Relaxed structures: P4/nmm PrOI(001) on Pmna PdP2O6(010)

3 cells of PrOI(001) on 1 of PdP2O6(010), with [100] along [001]; the film is strained by +1.9% and +1.1% in the plane and +1.1% along its normal. The learned potential PET-MAD placed the film on the substrate, for up to three pairs of terminations. DFT then relaxed up to 6 Å on each side of the interface, with the rest of the substrate held and the rest of the film rigid, and the same atoms of each slab alone.

The interface (12 I, 72 O, 20 P, 10 Pd and 12 Pr atoms), relaxed in r2SCAN+rVV10:
126
Lattice="4.148 0 0 0 12.543 0 0 0 56" pbc="T T F"
O 3.577 1.114 7.183
O 1.051 3.144 7.319
O 2.644 5.205 7.257
P 0.037 2.129 8.033
P 2.053 4.141 8.064
O 3.125 3.135 8.699
O 0.863 1.599 9.241
O 1.225 4.637 9.286
Pd 0.08 0.106 10.193
Pd 2.007 6.159 10.186
O 2.776 7.687 11.323
O 3.44 11.132 11.331
O 3.34 1.437 11.428
O 2.895 4.84 11.444
O 1.035 9.409 11.727
O 1.038 3.137 11.759
P 2.069 8.413 12.422
P 0.002 10.401 12.425
P 4.144 2.166 12.464
P 2.08 4.105 12.467
O 3.108 9.408 13.117
O 3.111 3.134 13.198
O 0.767 1.421 13.502
O 1.307 4.851 13.502
O 1.307 7.692 13.502
O 0.767 11.122 13.502
Pd 0 0 14.679
Pd 2.074 6.271 14.679
O 3.381 1.421 15.856
O 2.841 4.851 15.856
O 2.841 7.692 15.856
O 3.381 11.122 15.856
O 1.037 3.136 16.203
O 1.037 9.407 16.203
P 0 2.156 16.907
P 2.074 4.116 16.907
P 2.074 8.427 16.907
P 0 10.387 16.907
O 3.111 3.136 17.61
O 3.111 9.407 17.61
O 0.767 1.421 17.958
O 1.307 4.851 17.958
O 1.307 7.692 17.958
O 0.767 11.122 17.958
Pd 0 0 19.135
Pd 2.074 6.271 19.135
O 3.381 1.421 20.312
O 2.841 4.851 20.312
O 2.841 7.692 20.312
O 3.381 11.122 20.312
O 1.037 3.136 20.66
O 1.037 9.407 20.66
P 0 2.156 21.363
P 2.074 4.116 21.363
P 2.074 8.427 21.363
P 0 10.387 21.363
O 3.111 3.136 22.066
O 3.111 9.407 22.066
O 0.767 1.421 22.414
O 1.307 4.851 22.414
O 1.307 7.692 22.414
O 0.767 11.122 22.414
Pd 0 0 23.591
Pd 2.074 6.271 23.591
O 3.308 11.076 24.642
O 2.855 4.87 24.791
O 2.809 7.654 24.804
O 3.458 1.401 24.873
O 1.001 9.381 25.048
O 1.082 3.15 25.205
P 4.097 10.38 25.71
P 2.029 8.43 25.821
P 0.047 2.177 25.92
P 2.114 4.164 25.884
O 3.082 9.425 26.466
O 3.151 3.183 26.592
O 0.724 11.2 26.698
O 1.25 7.775 26.915
O 1.385 4.909 26.951
O 0.747 1.483 27.054
Pd 3.876 12.476 27.899
Pd 1.749 6.378 28.303
O 2.861 10.98 28.619
O 0.382 9.332 29.541
O 2.057 7.521 29.867
P 3.564 10.568 29.921
P 1.389 8.674 30.608
O 0.107 11.668 30.606
O 2.466 9.839 30.767
O 0.799 8.428 31.927
I 2.949 2.136 33.373
I 2.946 6.21 33.402
I 2.966 10.636 33.633
Pr 0.878 8.421 35.19
Pr 0.879 0.087 35.286
Pr 0.877 4.258 35.254
O 0.878 2.172 36.411
O 2.951 4.253 36.422
O 0.878 6.35 36.395
O 2.952 8.42 36.382
O 0.88 10.515 36.428
O 2.953 0.09 36.455
Pr 2.952 2.166 37.556
Pr 2.952 6.347 37.556
Pr 2.952 10.528 37.556
I 0.878 0.075 39.422
I 0.878 4.256 39.422
I 0.878 8.437 39.422
I 2.952 2.166 42.732
I 2.952 6.347 42.732
I 2.952 10.528 42.732
Pr 0.878 0.075 44.601
Pr 0.878 4.256 44.601
Pr 0.878 8.437 44.601
O 2.957 0.074 45.791
O 0.881 2.162 45.788
O 2.957 4.255 45.791
O 0.881 6.343 45.788
O 2.957 8.437 45.791
O 0.881 10.524 45.788
Pr 2.956 2.16 46.969
Pr 2.956 6.341 46.969
Pr 2.956 10.522 46.969
I 0.879 0.074 48.883
I 0.879 4.255 48.883
I 0.879 8.436 48.883

The strained slab of P4/nmm PrOI(001) alone (12 I, 12 O and 12 Pr atoms), relaxed in r2SCAN+rVV10:
36
Lattice="4.148 0 0 0 12.543 0 0 0 28.8" pbc="T T F"
I 2.945 2.169 6.699
I 2.945 6.35 6.699
I 2.945 10.531 6.699
Pr 0.872 0.079 8.572
Pr 0.872 4.26 8.572
Pr 0.872 8.441 8.572
O 2.946 0.079 9.729
O 0.872 2.17 9.721
O 2.946 4.26 9.729
O 0.872 6.351 9.72
O 2.946 8.441 9.729
O 0.872 10.532 9.72
Pr 2.946 2.17 10.878
Pr 2.946 6.351 10.878
Pr 2.946 10.532 10.878
I 0.871 0.079 12.744
I 0.871 4.26 12.744
I 0.871 8.441 12.744
I 2.946 2.17 16.054
I 2.946 6.351 16.054
I 2.946 10.531 16.054
Pr 0.872 0.079 17.923
Pr 0.872 4.26 17.923
Pr 0.872 8.441 17.923
O 2.95 0.078 19.113
O 0.874 2.166 19.11
O 2.95 4.259 19.113
O 0.874 6.347 19.11
O 2.95 8.44 19.113
O 0.874 10.528 19.11
Pr 2.949 2.164 20.291
Pr 2.949 6.345 20.291
Pr 2.949 10.526 20.291
I 0.873 0.077 22.205
I 0.873 4.258 22.205
I 0.873 8.439 22.205
